Relaxed structures: C2/m NbAs2(001) on Pmn21 Ag3PS4(010)

6 cells of NbAs2(001) on 2 of Ag3PS4(010), with [150] along [101]; the film is strained by +2.6% and +0.0% in the plane and −0.8% along its normal. The learned potential PET-MAD placed the film on the substrate, for up to three pairs of terminations. DFT then relaxed up to 6 Å on each side of the interface, with the rest of the substrate held and the rest of the film rigid, and the same atoms of each slab alone.

The interface (48 Ag, 48 As, 24 Nb, 16 P and 64 S atoms), relaxed in r2SCAN+rVV10:
200
Lattice="6.4887 7.5571 0 -6.4887 7.5571 0 0 0 53.76" pbc="T T F"
S -0.432 2.116 7.302
S -0.432 5.45 7.309
S -0.432 9.674 7.302
S -0.432 13.007 7.309
P 0.174 3.782 8.344
S 2.227 3.775 8.345
Ag -2.638 5.804 8.291
Ag 3.85 5.804 8.291
Ag -2.635 9.3 8.28
Ag 3.854 9.3 8.28
P 0.174 11.339 8.344
S 2.227 11.332 8.345
Ag -0.17 7.563 8.763
Ag 6.318 7.563 8.763
S -4 7.557 9.353
S 2.489 7.557 9.353
S -0.712 3.778 10.238
S -0.712 11.335 10.238
Ag 3.12 3.776 10.739
Ag 3.12 11.333 10.739
P -3.07 7.557 11.199
S -1.021 7.554 11.177
P 3.419 7.557 11.199
S 5.467 7.554 11.177
Ag 0.328 2.185 11.85
Ag 0.328 5.371 11.851
Ag 0.328 9.742 11.85
Ag 0.328 12.928 11.851
S -3.712 5.882 12.208
S 2.776 5.882 12.208
S -3.712 9.232 12.208
S 2.776 9.232 12.208
S -0.468 2.103 14.337
S -0.468 5.454 14.337
S -0.468 9.661 14.337
S -0.468 13.011 14.337
Ag -2.907 5.87 14.655
Ag 3.581 5.87 14.655
Ag -2.907 9.244 14.655
Ag 3.581 9.244 14.655
P 0.167 3.778 15.361
S 2.206 3.779 15.379
P 0.167 11.336 15.361
S 2.206 11.336 15.379
Ag -0.021 7.557 15.697
Ag 6.468 7.557 15.697
S -3.943 7.557 16.177
S 2.545 7.557 16.177
S -0.699 3.778 17.223
S -0.699 11.336 17.223
Ag 3.223 3.779 17.703
Ag 3.223 11.336 17.703
P -3.078 7.557 18.038
S -1.038 7.557 18.021
P 3.411 7.557 18.038
S 5.451 7.557 18.021
Ag 0.337 2.092 18.745
Ag 0.337 5.465 18.745
Ag 0.337 9.649 18.745
Ag 0.337 13.022 18.745
S -3.712 5.882 19.063
S 2.776 5.882 19.063
S -3.712 9.232 19.063
S 2.776 9.232 19.063
S -0.468 2.103 21.191
S -0.468 5.454 21.191
S -0.468 9.661 21.191
S -0.468 13.011 21.191
Ag -2.907 5.87 21.509
Ag 3.581 5.87 21.509
Ag -2.907 9.244 21.509
Ag 3.581 9.244 21.509
P 0.167 3.778 22.216
S 2.206 3.779 22.233
P 0.167 11.336 22.216
S 2.206 11.336 22.233
Ag -0.021 7.557 22.552
Ag 6.468 7.557 22.552
S -3.943 7.557 23.031
S 2.545 7.557 23.031
S -0.699 3.778 24.078
S -0.699 11.336 24.078
Ag 3.223 3.779 24.557
Ag 3.223 11.336 24.557
P -3.078 7.557 24.893
S -1.038 7.557 24.876
P 3.411 7.557 24.893
S 5.451 7.557 24.876
Ag 0.337 2.092 25.6
Ag 0.337 5.465 25.6
Ag 0.337 9.649 25.6
Ag 0.337 13.022 25.6
S -3.712 5.882 25.918
S 2.776 5.882 25.918
S -3.712 9.232 25.918
S 2.776 9.232 25.918
S -0.468 2.103 28.046
S -0.468 5.454 28.046
S -0.468 9.661 28.046
S -0.468 13.011 28.046
Ag -2.953 5.918 28.407
Ag 3.53 6.005 28.372
Ag -2.933 9.146 28.376
Ag 3.37 8.932 28.466
Ag 0.771 7.555 28.892
P 0.277 3.773 29.012
S 2.204 11.305 29.04
S 2.333 3.801 29.07
P 0.135 11.334 29.106
Ag 6.048 7.554 29.522
S -4.303 7.548 29.824
S 2.925 7.362 30.501
S -0.448 4.021 30.891
S -0.732 11.278 30.937
S -1.284 7.97 30.974
Ag 3.709 10.582 30.968
P -3.173 7.466 31.536
Ag -3.334 11.165 31.564
Ag 0.555 6.449 31.69
S -3.31 5.574 32.271
P 3.894 8.359 32.255
Ag 0.681 12.766 32.281
S 5.674 7.186 32.815
S -4.091 8.965 32.85
S 2.34 5.495 33.101
Ag -0.458 8.762 33.17
S 2.188 10.57 33.206
Ag -0.47 3.352 33.25
Nb -2.855 4.542 34.641
Nb 3.74 7.046 34.563
Nb 0.48 0.812 34.672
Nb 0.582 5.771 34.725
Nb -2.715 9.587 34.814
Nb 0.509 10.837 34.8
As -1.8 7.006 35.144
As -1.806 12.063 35.14
As 4.63 9.589 35.244
As 1.433 3.275 35.313
As 1.404 8.282 35.29
As 1.376 13.387 35.318
As -0.939 4.614 36.67
As 2.35 5.897 36.727
As 5.543 7.143 36.659
As -4.186 8.384 36.717
As -0.903 9.667 36.804
As 2.337 10.94 36.769
Nb -0.016 2.076 37.274
Nb -3.26 5.857 37.293
Nb 0.006 7.125 37.3
Nb 3.239 8.387 37.293
Nb -3.226 10.903 37.307
Nb 0.007 12.194 37.323
As 1.327 3.491 39.172
As -5.156 6.022 39.183
As -1.924 7.27 39.166
As 1.324 8.527 39.17
As 4.567 9.789 39.169
As -1.913 12.328 39.184
As 0.5 0.751 39.564
As -2.744 4.53 39.564
As 0.5 5.789 39.564
As 3.745 7.049 39.564
As -2.744 9.568 39.564
As 0.5 10.827 39.564
Nb 1.822 2.158 41.419
Nb -1.422 5.936 41.419
Nb 1.822 7.196 41.419
Nb 5.066 8.455 41.419
Nb -1.422 10.974 41.419
Nb 1.822 12.234 41.419
As -0.512 3.419 41.96
As 2.733 4.678 41.96
As -3.756 7.197 41.96
As -0.512 8.457 41.96
As 2.733 9.716 41.96
As -0.512 13.495 41.96
As 0.363 1.094 43.527
As -2.882 4.873 43.527
As 0.363 6.132 43.527
As 3.607 7.392 43.527
As -2.882 9.911 43.527
As 0.363 11.17 43.527
Nb -1.968 2.349 44.016
Nb 1.276 3.608 44.016
Nb -5.213 6.127 44.016
Nb -1.968 7.387 44.016
Nb 1.276 8.646 44.016
Nb -1.968 12.425 44.016
As -0.626 3.701 46.047
As 2.619 4.961 46.047
As -3.87 7.48 46.047
As -0.626 8.739 46.047
As 2.619 9.999 46.047
As -0.626 13.777 46.047
As 1.6 2.761 46.488
As -1.644 6.54 46.488
As 1.6 7.8 46.488
As 4.844 9.059 46.488
As -1.644 11.578 46.488
As 1.6 12.838 46.488

The strained slab of C2/m NbAs2(001) alone (48 As and 24 Nb atoms), relaxed in r2SCAN+rVV10:
72
Lattice="6.4887 7.5571 0 -6.4887 7.5571 0 0 0 25.6" pbc="T T F"
As 1.756 2.433 7.027
As -1.489 6.211 7.027
As 1.756 7.471 7.027
As 5.001 8.73 7.027
As -1.488 11.249 7.027
As 1.756 12.509 7.027
Nb -2.341 3.6 7.392
Nb 0.903 4.859 7.392
Nb 4.147 6.119 7.392
Nb -5.586 7.378 7.392
Nb -2.342 8.638 7.392
Nb 0.903 9.897 7.392
As -0.87 4.619 9.209
As 2.375 5.878 9.209
As 5.619 7.138 9.209
As -4.114 8.397 9.209
As -0.87 9.657 9.209
As 2.375 10.916 9.209
Nb 0.016 2.17 9.345
Nb -3.229 5.948 9.345
Nb 0.016 7.208 9.345
Nb 3.26 8.467 9.345
Nb -3.228 10.986 9.345
Nb 0.016 12.246 9.345
As -1.877 2.245 11.254
As 1.367 3.504 11.254
As -5.122 6.023 11.254
As -1.877 7.283 11.254
As 1.367 8.542 11.254
As -1.877 12.321 11.254
As 0.523 0.782 11.67
As -2.721 4.56 11.67
As 0.523 5.82 11.67
As 3.768 7.079 11.67
As -2.721 9.598 11.67
As 0.523 10.858 11.67
Nb 1.845 2.188 13.525
Nb -1.399 5.967 13.525
Nb 1.845 7.226 13.525
Nb 5.089 8.486 13.525
Nb -1.4 11.005 13.525
Nb 1.845 12.265 13.525
As -0.489 3.45 14.066
As 2.756 4.709 14.066
As -3.733 7.228 14.066
As -0.489 8.488 14.066
As 2.756 9.747 14.066
As -0.489 13.526 14.066
As 0.386 1.125 15.633
As -2.859 4.904 15.633
As 0.386 6.163 15.633
As 3.63 7.423 15.633
As -2.859 9.942 15.633
As 0.386 11.201 15.633
Nb -1.945 2.379 16.122
Nb 1.299 3.639 16.122
Nb -5.19 6.158 16.122
Nb -1.945 7.418 16.122
Nb 1.299 8.677 16.122
Nb -1.945 12.456 16.122
As -0.603 3.732 18.153
As 2.642 4.992 18.153
As -3.847 7.511 18.153
As -0.603 8.77 18.153
As 2.642 10.03 18.153
As -0.602 13.808 18.153
As 1.623 2.792 18.594
As -1.621 6.571 18.594
As 1.623 7.83 18.594
As 4.867 9.09 18.594
As -1.621 11.609 18.594
As 1.623 12.868 18.594

The interface (48 Ag, 48 As, 24 Nb, 16 P and 64 S atoms), relaxed in r2SCAN+rVV10:
200
Lattice="6.4887 7.5571 0 -6.4887 7.5571 0 0 0 53.76" pbc="T T F"
S -0.432 2.116 7.189
S -0.432 5.45 7.196
S -0.432 9.674 7.189
S -0.432 13.007 7.196
P 0.174 3.782 8.232
S 2.227 3.775 8.232
Ag -2.638 5.804 8.179
Ag 3.85 5.804 8.179
Ag -2.635 9.3 8.168
Ag 3.854 9.3 8.168
P 0.174 11.339 8.232
S 2.227 11.332 8.232
Ag -0.17 7.563 8.651
Ag 6.318 7.563 8.651
S -4 7.557 9.241
S 2.489 7.557 9.241
S -0.712 3.778 10.126
S -0.712 11.335 10.126
Ag 3.12 3.776 10.627
Ag 3.12 11.333 10.627
P -3.07 7.557 11.087
S -1.021 7.554 11.065
P 3.419 7.557 11.087
S 5.467 7.554 11.065
Ag 0.328 2.185 11.738
Ag 0.328 5.371 11.739
Ag 0.328 9.742 11.738
Ag 0.328 12.928 11.739
S -3.712 5.882 12.096
S 2.776 5.882 12.096
S -3.712 9.232 12.096
S 2.776 9.232 12.096
S -0.468 2.103 14.224
S -0.468 5.454 14.224
S -0.468 9.661 14.224
S -0.468 13.011 14.224
Ag -2.907 5.87 14.542
Ag 3.581 5.87 14.542
Ag -2.907 9.244 14.542
Ag 3.581 9.244 14.542
P 0.167 3.778 15.249
P 0.167 11.336 15.249
S 2.206 3.779 15.266
S 2.206 11.336 15.266
Ag -0.021 7.557 15.585
Ag 6.468 7.557 15.585
S -3.943 7.557 16.064
S 2.545 7.557 16.064
S -0.699 3.778 17.111
S -0.699 11.336 17.111
Ag 3.223 3.779 17.59
Ag 3.223 11.336 17.59
P -3.078 7.557 17.926
S -1.038 7.557 17.908
P 3.411 7.557 17.926
S 5.451 7.557 17.908
Ag 0.337 2.092 18.632
Ag 0.337 5.465 18.632
Ag 0.337 9.649 18.632
Ag 0.337 13.022 18.632
S -3.712 5.882 18.951
S 2.776 5.882 18.951
S -3.712 9.232 18.951
S 2.776 9.232 18.951
S -0.468 2.103 21.079
S -0.468 5.454 21.079
S -0.468 9.661 21.079
S -0.468 13.011 21.079
Ag -2.907 5.87 21.397
Ag 3.581 5.87 21.397
Ag -2.907 9.244 21.397
Ag 3.581 9.244 21.397
P 0.167 3.778 22.103
S 2.206 3.779 22.121
P 0.167 11.336 22.103
S 2.206 11.336 22.121
Ag -0.021 7.557 22.439
Ag 6.468 7.557 22.439
S -3.943 7.557 22.919
S 2.545 7.557 22.919
S -0.699 3.778 23.965
S -0.699 11.336 23.965
Ag 3.223 3.779 24.445
Ag 3.223 11.336 24.445
P -3.078 7.557 24.781
S -1.038 7.557 24.763
P 3.411 7.557 24.781
S 5.451 7.557 24.763
Ag 0.337 2.092 25.487
Ag 0.337 5.465 25.487
Ag 0.337 9.649 25.487
Ag 0.337 13.022 25.487
S -3.712 5.882 25.805
S 2.776 5.882 25.805
S -3.712 9.232 25.805
S 2.776 9.232 25.805
S -0.468 2.103 27.933
S -0.468 5.454 27.933
S -0.468 9.661 27.933
S -0.468 13.011 27.933
Ag -2.906 5.652 28.22
Ag 3.534 6.019 28.313
Ag 3.598 9.15 28.257
Ag -2.945 9.343 28.288
P 0.113 3.782 29.015
S 2.177 3.85 29.016
P 0.181 11.334 28.975
S 2.249 11.244 29.106
Ag -0.137 7.516 29.282
Ag 6.185 7.559 29.374
S -4.157 7.432 29.478
S 2.351 7.687 29.895
S -0.869 3.84 30.816
S -0.496 11.251 30.878
Ag -2.946 11.096 31.241
P -3.483 7.601 31.388
S -1.467 8.035 31.375
Ag 2.704 11.266 31.615
S 5.152 7.477 31.705
P 3.091 7.343 31.77
S -4.665 9.284 32.03
S 2.174 5.51 32.252
Ag -0.518 5.942 32.402
S -3.958 6.071 32.677
Ag -0.081 12.835 32.927
Ag -0.884 2.311 33.042
S 2.451 8.708 33.219
Ag -0.412 8.509 33.761
As -1.772 10.723 33.878
As 1.739 11.251 34.248
As -4.637 8.83 34.256
As -1.314 4.499 34.391
As 5.266 7.039 34.547
As 2.055 5.472 34.59
Nb 3.009 7.784 35.691
Nb -0.261 11.687 35.747
Nb -0.238 1.579 35.833
Nb -3.462 5.274 35.791
Nb -0.232 6.409 35.79
Nb -3.487 10.569 35.784
As -2.526 7.815 36.373
As 0.646 9.069 36.354
As 3.889 10.323 36.444
As 0.689 14.132 36.472
As 0.636 4.031 36.564
As 3.97 5.406 36.558
As 1.587 6.675 37.822
As -4.876 9.195 37.837
As -1.644 10.454 37.811
As -1.656 5.402 37.872
As 4.798 7.935 37.866
As 1.613 11.707 37.858
Nb -0.745 7.91 38.447
Nb -0.752 2.868 38.504
Nb 2.512 4.137 38.516
Nb -3.964 6.662 38.47
Nb 2.493 9.164 38.457
Nb -0.707 12.952 38.505
As 0.592 4.273 40.328
As 3.836 5.532 40.328
As -2.653 8.051 40.328
As 0.592 9.311 40.328
As 3.836 10.571 40.328
As 0.592 14.349 40.328
As -0.212 1.513 40.724
As -3.456 5.292 40.724
As -0.212 6.551 40.724
As 3.033 7.811 40.724
As -3.456 10.33 40.724
As -0.212 11.589 40.724
Nb 1.105 2.921 42.569
Nb -2.139 6.7 42.569
Nb 1.105 7.959 42.569
Nb 4.35 9.219 42.569
Nb -2.139 11.738 42.569
Nb 1.105 12.997 42.569
As -1.225 4.171 43.142
As 2.02 5.431 43.142
As 5.264 6.691 43.142
As -4.469 7.95 43.142
As -1.225 9.209 43.142
As 2.02 10.469 43.142
As -0.338 1.823 44.698
As -3.582 5.602 44.698
As -0.338 6.861 44.698
As 2.907 8.121 44.698
As -3.582 10.64 44.698
As -0.338 11.899 44.698
Nb 0.556 4.345 45.234
Nb 3.8 5.605 45.234
Nb -2.688 8.124 45.234
Nb 0.556 9.383 45.234
Nb 3.8 10.643 45.234
Nb 0.556 14.421 45.234
As -1.61 5.068 46.611
As 1.634 6.328 46.611
As 4.878 7.587 46.611
As -4.855 8.847 46.611
As -1.61 10.106 46.611
As 1.634 11.366 46.611

The strained slab of C2/m NbAs2(001) alone (48 As and 24 Nb atoms), relaxed in r2SCAN+rVV10:
72
Lattice="6.4887 7.5571 0 -6.4887 7.5571 0 0 0 25.92" pbc="T T F"
As 4.847 7.719 6.721
As 1.603 11.498 6.721
As 0.896 7.884 6.952
As -2.348 11.663 6.952
As -1.255 4.494 7.134
As -4.5 8.274 7.134
Nb 3.048 7.875 8.395
Nb -0.196 11.654 8.395
Nb -0.311 1.414 8.474
Nb -3.555 5.192 8.474
Nb -0.348 6.422 8.591
Nb -3.592 10.201 8.591
As 0.548 3.883 8.993
As -2.697 7.662 8.993
As 3.804 5.385 9.113
As 0.56 9.163 9.113
As 3.863 10.295 9.115
As 0.619 14.073 9.115
As 1.489 6.63 10.532
As 4.773 7.878 10.534
As -1.755 10.408 10.532
As 1.529 11.657 10.533
As -1.802 5.367 10.638
As -5.047 9.145 10.638
Nb -0.858 2.826 11.145
Nb 2.392 4.105 11.136
Nb -4.102 6.605 11.145
Nb -0.852 7.883 11.136
Nb 2.428 9.103 11.115
Nb -0.816 12.881 11.115
As 0.482 4.235 12.981
As 3.726 5.494 12.981
As -2.762 8.013 12.981
As 0.482 9.273 12.981
As 3.726 10.532 12.981
As 0.482 14.311 12.981
As -0.321 1.475 13.377
As -3.566 5.253 13.377
As -0.321 6.513 13.377
As 2.923 7.772 13.377
As -3.566 10.291 13.377
As -0.321 11.551 13.377
Nb 0.996 2.883 15.223
Nb -2.248 6.661 15.223
Nb 0.996 7.921 15.223
Nb 4.24 9.18 15.223
Nb -2.248 11.699 15.223
Nb 0.996 12.959 15.223
As -1.334 4.133 15.795
As 1.91 5.393 15.795
As 5.154 6.652 15.795
As -4.579 7.912 15.795
As -1.334 9.171 15.795
As 1.91 10.431 15.795
As -0.447 1.785 17.351
As -3.691 5.563 17.351
As -0.447 6.823 17.351
As 2.797 8.083 17.351
As -3.691 10.602 17.351
As -0.447 11.861 17.351
Nb 0.446 4.307 17.887
Nb 3.691 5.566 17.887
Nb -2.798 8.085 17.887
Nb 0.446 9.345 17.887
Nb 3.691 10.604 17.887
Nb 0.446 14.383 17.887
As -1.72 5.03 19.265
As 1.525 6.29 19.265
As 4.769 7.549 19.265
As -4.964 8.809 19.265
As -1.72 10.068 19.265
As 1.525 11.328 19.265
